Relaxed structures from a DFT study of these cases:
- octylphosphonic acid adsorbed on methylated amorphous SiO2 (a model of SiOCH), with 2.8 Si-CH3 and 1.4 OH per nm²
- the reaction OH* + OctPO3H2 → C8H18O3P* + H2O (OctPO3H2 = octylphosphonic acid) on methylated amorphous SiO2 (a model of SiOCH), with 2.8 Si-CH3 and 1.4 OH per nm²
- the reaction OctPO3H2 → C8H18O3P* + H* (by O-H scission, opening one of the surface's Si-O bonds; OctPO3H2 = octylphosphonic acid) on methylated amorphous SiO2 (a model of SiOCH), with 2.8 Si-CH3 and 1.4 OH per nm²

They can include metastable forms and reference structures, such as a clean host or a free molecule. Learned potentials proposed many of the starting structures, and made any amorphous part.

A slab (C16H59O115PSi58), relaxed in r2SCAN+rVV10 with the first 68 atoms held:
249
Lattice="16.9037 0 0 -0.0083 17.1644 0 0 0 35" pbc="T T F"
H 10.616 1.342 6
H 2.16 9.924 6
H 2.668 0.668 6.221
H 15.612 7.37 6.189
H 7.798 8.538 6.236
H 11.116 9.25 6.221
H 7.156 15.952 6.189
H 16.246 17.12 6.236
O 8.445 7.943 6.618
O 16.893 16.526 6.618
O 2.127 1.013 6.933
O 10.575 9.595 6.933
O 16.772 5.327 7.092
O 8.316 13.909 7.092
H 2.018 3.974 7.212
H 10.465 12.556 7.212
Si 10.798 1.414 7.449
Si 15.903 6.655 7.436
Si 2.342 9.997 7.449
Si 7.447 15.237 7.436
O 12.301 2.023 7.744
Si 9.534 8.569 7.654
O 3.845 10.606 7.744
Si 1.078 17.151 7.654
H 5.013 0.811 7.884
H 13.46 9.394 7.884
Si 1.007 4.649 8.027
Si 9.455 13.231 8.027
O 9.667 2.399 8.086
O 14.518 6.223 8.148
O 2.218 8.501 8.092
O 1.211 10.981 8.086
O 6.062 14.805 8.148
O 10.665 17.083 8.092
O 10.306 7.273 8.21
O 1.85 15.855 8.21
O 16.693 7.598 8.481
O 8.237 16.18 8.481
O 14.925 2.126 8.704
O 6.469 10.708 8.704
O 0.374 0.865 8.784
O 1.732 5.892 8.81
O 8.822 9.447 8.784
O 10.179 14.474 8.81
O 10.386 4.781 8.875
O 1.93 13.363 8.875
Si 13.327 1.973 9
O 0.263 3.551 8.951
Si 1.32 7.47 8.968
Si 4.871 10.555 9
O 8.71 12.133 8.951
Si 9.767 16.052 8.968
Si 16.445 2.143 9.301
Si 9.608 3.452 9.312
Si 10.824 6.255 9.346
Si 7.989 10.725 9.301
Si 1.152 12.034 9.312
Si 2.368 14.837 9.346
O 13.062 0.506 9.647
O 4.606 9.089 9.647
O 8.096 3.811 9.835
O 16.543 12.393 9.835
O 12.956 3.131 10.101
O 4.5 11.713 10.101
O 10.35 2.717 10.562
O 1.894 11.3 10.562
O 10.039 6.651 10.685
O 1.583 15.233 10.685
Si 5.175 0.869 9.332
Si 13.622 9.452 9.331
O 6.309 1.992 9.469
O 14.755 10.575 9.466
O 12.415 6.215 9.661
Si 14.005 6.525 9.67
O 3.961 14.793 9.661
Si 5.549 15.107 9.67
O 14.19 8.09 9.99
O 5.735 16.671 9.991
O 3.826 1.242 10.153
O 12.273 9.825 10.153
O 1.276 7.909 10.517
O 9.725 16.498 10.516
Si 7.003 2.899 10.581
Si 15.45 11.481 10.577
O 14.904 5.774 10.811
O 6.454 14.351 10.808
O 16.463 1.992 10.902
O 8.013 10.57 10.904
Si 13.221 0.096 11.213
Si 4.755 8.681 11.212
O 5.831 3.764 11.297
O 14.275 12.346 11.289
O 2.092 2.506 11.549
O 6.183 8.012 11.477
O 14.634 16.581 11.491
O 7.913 1.986 11.58
O 16.359 10.566 11.576
O 10.543 11.096 11.556
Si 3.272 1.395 11.671
Si 13.148 2.994 11.714
O 3.553 7.744 11.717
Si 11.722 9.983 11.67
Si 4.69 11.578 11.716
O 12.001 16.334 11.717
Si 9.471 2.358 11.917
Si 0.546 2.768 11.925
O 0.137 4.364 11.855
Si 1.015 10.926 11.917
Si 8.996 11.338 11.935
O 8.584 12.933 11.88
Si 10.434 16.68 11.95
Si 15.487 4.881 12.037
Si 1.984 8.08 11.952
Si 7.028 13.457 12.035
O 13.123 1.439 12.095
O 14.616 3.532 12.068
Si 10.066 7.358 12.131
O 4.654 10.022 12.097
O 6.165 12.104 12.057
Si 1.612 15.94 12.134
O 11.201 8.534 12.217
O 2.758 17.105 12.215
O 8.647 8.073 12.337
O 0.205 16.675 12.339
O 10.176 1.03 12.518
O 1.717 9.596 12.514
O 4.443 2.004 12.645
O 12.894 10.589 12.644
O 12.134 3.722 12.74
Si 5.174 3.465 12.757
Si 7.12 7.866 12.781
Si 13.624 12.052 12.752
O 3.694 12.317 12.755
Si 15.585 16.474 12.795
O 9.368 3.663 12.862
O 0.923 12.208 12.892
O 1.415 7.054 13.036
O 9.861 15.658 13.036
O 1.734 14.743 13.212
O 10.194 6.206 13.264
O 6.851 6.355 13.282
O 15.346 14.955 13.305
O 0.366 2.221 13.417
O 4.123 4.547 13.358
O 8.826 10.756 13.42
O 12.573 13.129 13.362
O 15.384 5.483 13.54
O 6.913 14.063 13.536
O 14.92 12.24 13.735
H 9.234 13.348 13.734
O 6.463 3.644 13.75
H 0.777 4.731 13.769
O 15.305 0.495 13.877
O 6.853 9.033 13.896
Si 1.23 13.399 13.949
Si 9.672 4.825 13.952
Si 15.287 13.721 14.348
Si 12.198 3.649 14.405
Si 6.831 5.132 14.351
Si 3.749 12.238 14.421
Si 16.175 1.744 14.513
Si 7.712 10.296 14.503
O 1.018 5.054 14.646
Si 1.621 6.572 14.581
O 9.475 13.649 14.621
Si 10.082 15.168 14.575
H 11.441 1.382 14.729
H 13.2 1.392 14.736
H 2.981 9.97 14.717
H 4.738 9.976 14.728
O 6.857 11.621 14.822
O 15.305 3.053 14.862
O 10.806 4.288 14.941
O 13.324 4.681 14.913
Si 14.944 4.651 14.913
Si 4.09 5.069 14.941
O 8.354 5.059 14.883
Si 6.503 13.218 14.908
O 16.809 13.597 14.906
Si 12.545 13.659 14.942
O 3.207 6.432 14.965
O 2.362 12.892 14.96
O 4.882 13.254 14.952
O 11.668 15.025 14.953
C 12.319 1.939 15.061
C 3.859 10.521 15.059
O 5.636 5.462 15.388
H 16.723 7.999 15.42
O 14.094 14.045 15.387
H 8.3 16.612 15.456
H 9.914 0.122 15.747
H 0.594 0.434 15.674
C 0.843 7.781 15.724
H 1.408 8.715 15.697
O 1.36 16.23 15.714
C 9.322 16.363 15.745
O 0.022 1.243 15.847
H 2.528 3.349 15.761
H 10.974 11.962 15.783
O 8.413 9.848 15.891
H 4.224 2.9 16.026
H 8.653 8.929 16.012
C 3.508 3.725 16.053
H 12.664 11.504 16.066
C 11.955 12.336 16.072
H 12.308 1.978 16.154
H 3.846 10.544 16.152
H 3.988 0.034 16.403
C 15.479 5.401 16.497
H 15.274 6.471 16.525
C 7.088 13.945 16.485
H 6.996 15.031 16.48
H 6.196 1.206 16.662
H 16.53 5.23 16.711
H 8.118 13.68 16.708
H 0.457 14.02 16.659
H 0.836 7.429 16.756
H 9.316 15.977 16.765
H 8.397 2.469 16.938
H 3.452 4.076 17.087
H 11.897 12.707 17.098
P 1.457 15.844 17.15
H 10.584 3.849 17.343
H 14.881 4.932 17.281
H 6.445 13.559 17.28
H 3.618 14.936 17.31
O 0.833 14.428 17.461
C 3.876 17.091 17.487
H 0.233 0.382 17.594
H 3.294 0.784 17.829
C 6.085 1.177 17.754
C 3.123 15.791 17.782
H 5.798 16.214 17.886
H 5.546 2.092 18.03
C 8.312 2.396 18.03
H 7.997 0.27 18.121
O 0.703 16.865 18.102
C 5.249 17.125 18.147
H 10.248 1.49 18.233
C 7.464 1.187 18.401
H 7.801 3.311 18.354
C 10.503 3.626 18.408
C 9.706 2.35 18.644
H 11.511 3.553 18.82
H 10.014 4.481 18.883
H 3.071 15.591 18.857
H 5.129 17.102 19.237
H 7.351 1.148 19.492
H 9.618 2.163 19.721

A slab (C16H59O115PSi58), relaxed in r2SCAN+rVV10 with the first 68 atoms held:
249
Lattice="16.9037 0 0 -0.0083 17.1644 0 0 0 35" pbc="T T F"
H 10.616 1.342 6
H 2.16 9.924 6
H 2.668 0.668 6.221
H 15.612 7.37 6.189
H 7.798 8.538 6.236
H 11.116 9.25 6.221
H 7.156 15.952 6.189
H 16.246 17.12 6.236
O 8.445 7.943 6.618
O 16.893 16.526 6.618
O 2.127 1.013 6.933
O 10.575 9.595 6.933
O 16.772 5.327 7.092
O 8.316 13.909 7.092
H 2.018 3.974 7.212
H 10.465 12.556 7.212
Si 10.798 1.414 7.449
Si 15.903 6.655 7.436
Si 2.342 9.997 7.449
Si 7.447 15.237 7.436
O 12.301 2.023 7.744
Si 9.534 8.569 7.654
O 3.845 10.606 7.744
Si 1.078 17.151 7.654
H 5.013 0.811 7.884
H 13.46 9.394 7.884
Si 1.007 4.649 8.027
Si 9.455 13.231 8.027
O 9.667 2.399 8.086
O 14.518 6.223 8.148
O 2.218 8.501 8.092
O 1.211 10.981 8.086
O 6.062 14.805 8.148
O 10.665 17.083 8.092
O 10.306 7.273 8.21
O 1.85 15.855 8.21
O 16.693 7.598 8.481
O 8.237 16.18 8.481
O 14.925 2.126 8.704
O 6.469 10.708 8.704
O 0.374 0.865 8.784
O 1.732 5.892 8.81
O 8.822 9.447 8.784
O 10.179 14.474 8.81
O 10.386 4.781 8.875
O 1.93 13.363 8.875
Si 13.327 1.973 9
O 0.263 3.551 8.951
Si 1.32 7.47 8.968
Si 4.871 10.555 9
O 8.71 12.133 8.951
Si 9.767 16.052 8.968
Si 16.445 2.143 9.301
Si 9.608 3.452 9.312
Si 10.824 6.255 9.346
Si 7.989 10.725 9.301
Si 1.152 12.034 9.312
Si 2.368 14.837 9.346
O 13.062 0.506 9.647
O 4.606 9.089 9.647
O 8.096 3.811 9.835
O 16.543 12.393 9.835
O 12.956 3.131 10.101
O 4.5 11.713 10.101
O 10.35 2.717 10.562
O 1.894 11.3 10.562
O 10.039 6.651 10.685
O 1.583 15.233 10.685
Si 5.193 0.891 9.312
Si 13.642 9.449 9.323
O 6.447 1.9 9.353
O 14.783 10.559 9.468
O 3.953 14.791 9.648
O 12.413 6.214 9.661
Si 14.003 6.523 9.667
Si 5.529 15.131 9.651
O 14.192 8.086 9.991
O 5.706 16.686 9.998
O 3.855 1.316 10.112
O 12.288 9.834 10.125
Si 7.009 2.825 10.526
O 1.269 7.918 10.516
O 9.729 16.48 10.529
Si 15.458 11.479 10.58
O 14.898 5.769 10.804
O 6.425 14.383 10.775
O 16.411 1.999 10.904
O 8.05 10.634 10.919
Si 13.217 0.108 11.215
Si 4.747 8.704 11.233
O 5.739 3.436 11.253
O 14.272 12.345 11.276
O 2.032 2.502 11.466
O 10.586 11.164 11.463
O 14.638 16.613 11.488
Si 3.27 1.453 11.631
O 7.944 1.918 11.561
O 6.153 8.027 11.636
Si 11.728 10.016 11.632
O 16.364 10.588 11.6
Si 13.127 3.005 11.716
O 3.541 7.767 11.718
Si 4.726 11.623 11.712
O 8.601 13.074 11.694
O 12.011 16.325 11.722
Si 9.502 2.345 11.905
Si 0.519 2.764 11.917
O 0.11 4.36 11.87
Si 1.027 10.942 11.923
Si 9.06 11.511 11.852
Si 15.47 4.891 12.044
Si 1.971 8.09 11.955
Si 7.059 13.542 11.992
Si 10.445 16.653 11.964
O 13.096 1.449 12.1
O 14.582 3.551 12.091
Si 10.02 7.434 12.092
O 4.642 10.066 12.085
O 6.191 12.18 12.096
Si 1.623 15.971 12.114
O 2.753 17.136 12.149
O 11.193 8.572 12.184
O 8.654 8.252 12.268
O 0.204 16.685 12.339
O 10.181 1.013 12.522
O 1.711 9.605 12.527
O 4.35 2.036 12.648
O 12.896 10.591 12.629
O 12.084 3.737 12.717
Si 13.638 12.046 12.745
O 3.711 12.374 12.72
H 7.426 0.804 12.845
Si 5.231 3.522 12.845
O 9.336 3.654 12.826
Si 15.585 16.477 12.787
Si 7.164 8.275 12.872
O 0.961 12.248 12.869
O 6.286 4.905 12.961
O 1.41 7.052 13.032
O 9.879 15.652 13.077
O 10.048 6.276 13.232
O 1.76 14.817 13.252
O 15.329 14.957 13.276
O 0.357 2.213 13.42
O 8.999 11.186 13.439
O 12.581 13.109 13.37
O 15.344 5.52 13.533
O 6.988 14.234 13.458
O 3.991 4.279 13.641
O 6.909 9.678 13.635
O 14.939 12.239 13.719
O 7.212 0.473 13.754
H 0.854 4.676 13.816
O 15.313 0.474 13.907
Si 9.581 4.867 13.881
Si 1.262 13.429 13.939
O 7.037 7.186 14.046
O 6.168 2.768 14.105
H 9.498 13.06 14.171
Si 6.756 5.616 14.297
Si 15.323 13.72 14.324
Si 12.123 3.702 14.385
Si 3.818 12.339 14.381
Si 16.145 1.765 14.505
Si 7.85 10.686 14.478
Si 1.625 6.579 14.581
Si 10.128 15.192 14.623
H 11.365 1.432 14.706
O 0.987 5.076 14.684
H 3.195 10.033 14.736
H 13.123 1.46 14.752
P 6.883 1.613 14.755
O 15.267 3.081 14.809
O 8.217 4.996 14.772
H 4.947 10.157 14.762
O 4.922 13.424 14.827
O 10.723 4.366 14.888
O 13.271 4.708 14.891
Si 14.897 4.676 14.891
O 2.409 12.926 14.938
Si 6.542 13.52 14.88
O 16.84 13.633 14.861
O 9.424 13.739 14.852
Si 12.593 13.661 14.94
O 11.729 15.031 14.912
H 4.085 0.864 14.978
O 3.209 6.44 14.956
O 7.063 11.98 14.992
C 12.228 1.997 15.058
Si 4.053 5.044 15.083
C 4.031 10.652 15.069
H 4.871 16.472 15.088
H 8.232 3.174 15.337
O 8.208 2.192 15.368
O 5.624 5.43 15.439
H 16.721 8.007 15.412
O 14.138 14.041 15.376
C 4.649 0.215 15.655
H 9.943 0.208 15.702
C 0.845 7.801 15.711
H 1.403 8.739 15.665
H 8.4 16.506 15.73
H 2.012 16.751 15.742
H 8.53 9.008 15.789
O 8.524 9.966 15.76
H 11.031 11.952 15.83
C 9.474 16.395 15.84
O 16.83 1.351 15.912
H 0.132 0.428 16.077
C 5.947 0.91 16.077
H 12.194 2.037 16.149
H 12.729 11.547 16.126
C 12.002 12.363 16.101
H 4.003 10.706 16.16
H 2.789 15.262 16.238
H 2.403 3.665 16.266
C 3.432 3.976 16.45
H 6.517 15.416 16.446
H 4.045 3.076 16.531
C 15.425 5.413 16.484
H 15.213 6.482 16.516
C 6.888 14.393 16.456
H 6.607 0.247 16.644
C 2.533 16.27 16.581
H 5.739 1.757 16.741
H 16.478 5.25 16.692
H 0.848 7.464 16.749
H 7.931 14.38 16.75
H 16.666 15.749 16.782
H 9.689 16.062 16.857
C 3.805 17.05 16.884
H 11.929 12.766 17.113
H 6.308 13.854 17.211
H 14.834 4.935 17.269
H 0.643 14.346 17.312
H 3.547 0.824 17.388
H 3.478 4.498 17.408
C 0.367 15.36 17.616
H 4.411 16.481 17.6
C 1.624 16.197 17.804
H 14.508 14.896 17.898
H 1.357 0.05 18.109
H 15.388 13.452 18.377
H 2.197 15.781 18.642
C 15.142 14.473 18.679
C 16.403 15.304 18.868
H 16.134 16.324 19.166
H 14.557 14.419 19.599
H 0.097 14.894 19.69

A slab (C16H59O115PSi58), relaxed in r2SCAN+rVV10 with the first 68 atoms held:
249
Lattice="16.9037 0 0 -0.0083 17.1644 0 0 0 35" pbc="T T F"
H 10.616 1.342 6
H 2.16 9.924 6
H 2.668 0.668 6.221
H 15.612 7.37 6.189
H 7.798 8.538 6.236
H 11.116 9.25 6.221
H 7.156 15.952 6.189
H 16.246 17.12 6.236
O 8.445 7.943 6.618
O 16.893 16.526 6.618
O 2.127 1.013 6.933
O 10.575 9.595 6.933
O 16.772 5.327 7.092
O 8.316 13.909 7.092
H 2.018 3.974 7.212
H 10.465 12.556 7.212
Si 10.798 1.414 7.449
Si 15.903 6.655 7.436
Si 2.342 9.997 7.449
Si 7.447 15.237 7.436
O 12.301 2.023 7.744
Si 9.534 8.569 7.654
O 3.845 10.606 7.744
Si 1.078 17.151 7.654
H 5.013 0.811 7.884
H 13.46 9.394 7.884
Si 1.007 4.649 8.027
Si 9.455 13.231 8.027
O 9.667 2.399 8.086
O 14.518 6.223 8.148
O 2.218 8.501 8.092
O 1.211 10.981 8.086
O 6.062 14.805 8.148
O 10.665 17.083 8.092
O 10.306 7.273 8.21
O 1.85 15.855 8.21
O 16.693 7.598 8.481
O 8.237 16.18 8.481
O 14.925 2.126 8.704
O 6.469 10.708 8.704
O 0.374 0.865 8.784
O 1.732 5.892 8.81
O 8.822 9.447 8.784
O 10.179 14.474 8.81
O 10.386 4.781 8.875
O 1.93 13.363 8.875
Si 13.327 1.973 9
O 0.263 3.551 8.951
Si 1.32 7.47 8.968
Si 4.871 10.555 9
O 8.71 12.133 8.951
Si 9.767 16.052 8.968
Si 16.445 2.143 9.301
Si 9.608 3.452 9.312
Si 10.824 6.255 9.346
Si 7.989 10.725 9.301
Si 1.152 12.034 9.312
Si 2.368 14.837 9.346
O 13.062 0.506 9.647
O 4.606 9.089 9.647
O 8.096 3.811 9.835
O 16.543 12.393 9.835
O 12.956 3.131 10.101
O 4.5 11.713 10.101
O 10.35 2.717 10.562
O 1.894 11.3 10.562
O 10.039 6.651 10.685
O 1.583 15.233 10.685
Si 5.179 0.871 9.33
Si 13.62 9.458 9.335
O 6.319 1.986 9.469
O 14.75 10.582 9.489
O 12.416 6.213 9.664
Si 14.006 6.526 9.671
O 3.959 14.793 9.661
Si 5.548 15.107 9.67
O 14.184 8.092 9.99
O 5.73 16.671 9.991
O 3.829 1.254 10.145
O 12.27 9.838 10.155
O 1.275 7.914 10.519
O 9.723 16.521 10.505
Si 7.007 2.897 10.581
Si 15.445 11.497 10.593
O 14.915 5.779 10.81
O 6.445 14.355 10.815
O 16.472 1.984 10.902
O 7.996 10.573 10.904
Si 13.212 0.092 11.213
Si 4.757 8.674 11.21
O 5.832 3.761 11.292
O 14.279 12.376 11.301
O 6.184 8.001 11.47
O 10.521 11.105 11.542
O 14.627 16.575 11.475
O 7.916 1.993 11.588
O 2.101 2.516 11.559
O 16.349 10.589 11.605
Si 3.283 1.406 11.665
Si 13.153 2.991 11.714
O 3.547 7.749 11.718
Si 11.709 10.004 11.668
Si 4.68 11.569 11.715
O 11.987 16.337 11.725
Si 9.476 2.362 11.92
Si 0.551 2.75 11.935
O 0.142 4.347 11.876
Si 1.015 10.948 11.919
Si 8.977 11.342 11.937
O 8.563 12.936 11.89
Si 10.418 16.686 11.946
O 14.625 3.528 12.047
Si 15.492 4.877 12.034
Si 1.98 8.1 11.956
O 13.13 1.436 12.096
Si 10.073 7.366 12.13
O 4.667 10.014 12.097
O 6.142 12.113 12.072
Si 7.01 13.464 12.05
Si 1.625 15.947 12.128
O 11.201 8.549 12.214
O 2.759 17.119 12.206
O 8.651 8.073 12.336
O 0.204 16.65 12.335
O 10.179 1.036 12.523
O 1.721 9.619 12.511
O 4.461 1.995 12.64
O 12.863 10.641 12.645
Si 13.583 12.112 12.749
Si 5.192 3.456 12.758
O 12.152 3.723 12.751
Si 7.122 7.862 12.775
O 0.91 12.275 12.837
O 3.659 12.279 12.752
Si 15.578 16.416 12.771
O 9.389 3.673 12.859
O 9.787 15.661 12.997
O 1.409 7.088 13.052
O 15.353 14.892 13.237
O 10.22 6.216 13.264
O 6.86 6.349 13.269
O 12.541 13.207 13.327
O 1.802 14.795 13.259
O 0.376 2.159 13.415
O 4.138 4.525 13.369
O 8.816 10.756 13.421
O 15.383 5.472 13.54
O 6.883 14.061 13.553
O 6.488 3.641 13.741
H 0.815 4.74 13.685
H 9.228 13.324 13.747
O 14.862 12.265 13.773
O 15.314 0.416 13.892
Si 9.695 4.834 13.949
O 6.849 9.028 13.89
Si 1.225 13.431 13.927
Si 6.851 5.13 14.341
Si 12.209 3.641 14.417
Si 3.72 12.185 14.415
Si 15.273 13.747 14.41
Si 16.164 1.689 14.491
Si 7.706 10.289 14.506
H 15.825 10.928 14.465
Si 9.996 15.199 14.548
O 1.074 5.014 14.575
Si 1.652 6.544 14.571
O 9.441 13.662 14.627
H 13.19 1.373 14.705
H 4.69 9.919 14.723
H 11.434 1.379 14.763
O 15.299 3.014 14.793
H 2.928 9.932 14.752
O 6.847 11.61 14.832
O 10.821 4.294 14.948
Si 14.961 4.612 14.9
O 13.341 4.664 14.938
Si 4.116 5.063 14.946
O 8.374 5.069 14.871
O 3.243 6.43 14.936
O 4.845 13.209 14.937
Si 6.468 13.203 14.918
O 16.829 13.692 14.86
Si 12.507 13.787 14.899
O 11.589 15.127 14.9
O 2.315 12.829 14.952
C 12.327 1.928 15.065
O 16.411 10.441 15.08
C 3.821 10.474 15.068
O 14.031 14.256 15.299
O 5.663 5.454 15.385
H 8.134 16.542 15.395
H 9.694 0.185 15.623
H 16.754 7.871 15.553
H 11.078 11.946 15.712
C 9.175 16.386 15.682
H 2.546 3.375 15.811
C 0.886 7.652 15.808
H 1.425 8.601 15.842
O 16.87 1.252 15.879
O 8.412 9.831 15.888
H 8.688 8.919 15.99
H 0.075 0.318 16.066
H 4.238 2.92 16.091
C 3.529 3.751 16.091
H 14.564 8.552 16.125
C 11.965 12.473 16.06
H 12.359 1.96 16.156
H 3.832 10.505 16.16
H 12.794 11.776 16.193
C 15.547 5.294 16.496
H 12.479 7.13 16.545
H 1.301 11.907 16.487
C 7.01 13.93 16.509
H 15.345 6.361 16.578
P 16.231 11.032 16.553
O 15.322 12.195 16.573
H 6.763 14.99 16.571
H 16.605 5.114 16.665
H 13.694 9.943 16.723
H 8.071 13.795 16.695
H 9.208 16.057 16.721
H 0.928 7.207 16.803
H 10.236 5.902 16.971
C 14.346 9.122 17.035
O 0.817 11.271 17.044
H 11.753 12.902 17.043
H 3.478 4.134 17.113
H 11.673 8.588 17.104
H 14.977 4.785 17.278
H 6.45 13.416 17.294
C 12.273 7.731 17.44
H 8.056 4.599 17.462
H 9.532 7.383 17.611
C 15.648 9.701 17.598
H 16.417 8.937 17.717
C 10.101 6.484 17.889
H 7.339 6.108 18.014
C 13.582 8.252 18.024
C 7.929 5.244 18.332
H 14.206 7.411 18.349
C 11.46 6.907 18.429
H 15.474 10.152 18.579
H 12.03 6.012 18.711
C 9.28 5.675 18.887
H 13.368 8.839 18.924
H 7.345 4.699 19.076
H 9.855 4.791 19.185
H 11.32 7.482 19.352
H 9.138 6.268 19.797

A slab (C8H40O112Si58), relaxed in r2SCAN+rVV10 with the first 68 atoms held:
218
Lattice="16.9037 0 0 -0.0083 17.1644 0 0 0 35" pbc="T T F"
H 10.616 1.342 6
H 2.16 9.924 6
H 2.668 0.668 6.221
H 15.612 7.37 6.189
H 7.798 8.538 6.236
H 11.116 9.25 6.221
H 7.156 15.952 6.189
H 16.246 17.12 6.236
O 8.445 7.943 6.618
O 16.893 16.526 6.618
O 2.127 1.013 6.933
O 10.575 9.595 6.933
O 16.772 5.327 7.092
O 8.316 13.909 7.092
H 2.018 3.974 7.212
H 10.465 12.556 7.212
Si 10.798 1.414 7.449
Si 15.903 6.655 7.436
Si 2.342 9.997 7.449
Si 7.447 15.237 7.436
O 12.301 2.023 7.744
Si 9.534 8.569 7.654
O 3.845 10.606 7.744
Si 1.078 17.151 7.654
H 5.013 0.811 7.884
H 13.46 9.394 7.884
Si 1.007 4.649 8.027
Si 9.455 13.231 8.027
O 9.667 2.399 8.086
O 14.518 6.223 8.148
O 2.218 8.501 8.092
O 1.211 10.981 8.086
O 6.062 14.805 8.148
O 10.665 17.083 8.092
O 10.306 7.273 8.21
O 1.85 15.855 8.21
O 16.693 7.598 8.481
O 8.237 16.18 8.481
O 14.925 2.126 8.704
O 6.469 10.708 8.704
O 0.374 0.865 8.784
O 1.732 5.892 8.81
O 8.822 9.447 8.784
O 10.179 14.474 8.81
O 10.386 4.781 8.875
O 1.93 13.363 8.875
Si 13.327 1.973 9
O 0.263 3.551 8.951
Si 1.32 7.47 8.968
Si 4.871 10.555 9
O 8.71 12.133 8.951
Si 9.767 16.052 8.968
Si 16.445 2.143 9.301
Si 9.608 3.452 9.312
Si 10.824 6.255 9.346
Si 7.989 10.725 9.301
Si 1.152 12.034 9.312
Si 2.368 14.837 9.346
O 13.062 0.506 9.647
O 4.606 9.089 9.647
O 8.096 3.811 9.835
O 16.543 12.393 9.835
O 12.956 3.131 10.101
O 4.5 11.713 10.101
O 10.35 2.717 10.562
O 1.894 11.3 10.562
O 10.039 6.651 10.685
O 1.583 15.233 10.685
Si 5.177 0.869 9.331
Si 13.623 9.452 9.332
O 6.309 1.992 9.471
O 14.755 10.575 9.471
O 12.416 6.213 9.663
Si 14.006 6.525 9.67
O 3.96 14.795 9.662
Si 5.55 15.106 9.671
O 14.19 8.089 9.99
O 5.735 16.67 9.991
O 3.826 1.241 10.151
O 12.272 9.823 10.151
O 1.277 7.916 10.516
O 9.725 16.498 10.516
Si 7.003 2.901 10.582
Si 15.45 11.484 10.582
O 14.911 5.771 10.807
O 6.451 14.351 10.81
O 16.466 1.99 10.904
O 8.011 10.571 10.903
Si 13.214 0.1 11.212
Si 4.755 8.681 11.211
O 5.828 3.765 11.293
O 14.276 12.349 11.294
O 2.093 2.511 11.549
O 6.184 8.011 11.471
O 10.542 11.097 11.548
O 14.633 16.596 11.477
O 7.912 1.99 11.583
O 16.359 10.572 11.583
Si 3.274 1.4 11.668
Si 13.145 2.997 11.715
O 3.55 7.75 11.72
Si 11.721 9.984 11.668
Si 4.69 11.577 11.715
O 11.998 16.335 11.721
Si 9.471 2.359 11.919
Si 0.548 2.757 11.934
O 0.135 4.352 11.878
Si 1.015 10.939 11.918
Si 8.996 11.34 11.932
O 8.583 12.934 11.876
Si 15.485 4.88 12.038
Si 1.981 8.093 11.952
Si 7.029 13.459 12.039
Si 10.43 16.678 11.952
O 13.12 1.442 12.097
O 14.616 3.531 12.063
Si 10.067 7.36 12.131
O 4.66 10.022 12.097
O 6.162 12.107 12.064
Si 1.612 15.94 12.132
O 11.202 8.535 12.218
O 2.749 17.114 12.215
O 8.65 8.076 12.333
O 0.197 16.661 12.336
O 10.174 1.029 12.518
O 1.717 9.608 12.517
O 4.443 2.007 12.644
O 12.892 10.59 12.643
O 12.135 3.727 12.742
O 3.682 12.309 12.743
Si 5.174 3.47 12.756
Si 7.122 7.871 12.774
Si 13.622 12.053 12.757
Si 15.573 16.457 12.78
O 9.373 3.664 12.866
O 0.921 12.243 12.867
O 1.407 7.068 13.034
O 9.855 15.654 13.035
O 10.198 6.209 13.265
O 6.855 6.359 13.272
O 1.742 14.787 13.264
O 15.309 14.944 13.278
O 0.382 2.179 13.42
O 4.12 4.547 13.36
O 8.83 10.759 13.417
O 12.568 13.13 13.362
O 15.375 5.491 13.536
O 6.92 14.063 13.54
O 6.464 3.653 13.747
H 0.782 4.75 13.738
O 14.913 12.236 13.746
H 9.231 13.335 13.737
O 15.315 0.46 13.894
O 6.853 9.039 13.888
Si 9.676 4.828 13.956
Si 1.222 13.407 13.957
Si 6.834 5.14 14.344
Si 15.284 13.722 14.346
Si 12.196 3.648 14.409
Si 3.742 12.225 14.41
Si 16.171 1.726 14.505
Si 7.72 10.295 14.502
O 1.026 5.054 14.623
Si 1.62 6.577 14.575
O 9.478 13.637 14.621
Si 10.071 15.161 14.575
H 11.45 1.372 14.717
H 13.207 1.396 14.725
H 2.986 9.951 14.703
H 4.743 9.969 14.724
O 15.321 3.053 14.824
O 6.876 11.623 14.836
O 10.808 4.292 14.949
Si 14.95 4.647 14.906
O 13.33 4.67 14.921
Si 4.091 5.082 14.939
O 8.355 5.069 14.881
O 2.356 12.874 14.949
O 4.881 13.238 14.928
Si 6.5 13.217 14.911
O 16.806 13.644 14.881
Si 12.541 13.667 14.941
O 3.207 6.444 14.956
C 3.858 10.508 15.049
O 11.658 15.03 14.953
C 12.322 1.934 15.054
O 5.638 5.475 15.379
H 16.71 7.978 15.432
O 14.088 14.058 15.38
H 8.259 16.562 15.437
H 9.85 0.129 15.708
C 0.836 7.774 15.726
H 1.388 8.716 15.693
C 9.287 16.353 15.731
H 2.534 3.367 15.777
H 10.982 11.96 15.79
O 16.869 1.279 15.895
O 8.432 9.821 15.875
H 0.222 0.364 16.01
H 8.619 8.89 16.001
H 12.311 1.964 16.146
H 4.23 2.93 16.067
C 3.51 3.753 16.069
H 3.839 10.534 16.141
H 12.677 11.52 16.079
C 11.96 12.345 16.078
C 15.496 5.377 16.495
H 15.273 6.443 16.547
C 7.047 13.952 16.498
H 6.826 15.018 16.543
H 16.553 5.221 16.691
H 8.103 13.793 16.696
H 0.844 7.423 16.758
H 9.29 15.993 16.761
H 3.443 4.125 17.094
H 11.896 12.723 17.1
H 14.919 4.882 17.279
H 6.467 13.463 17.284
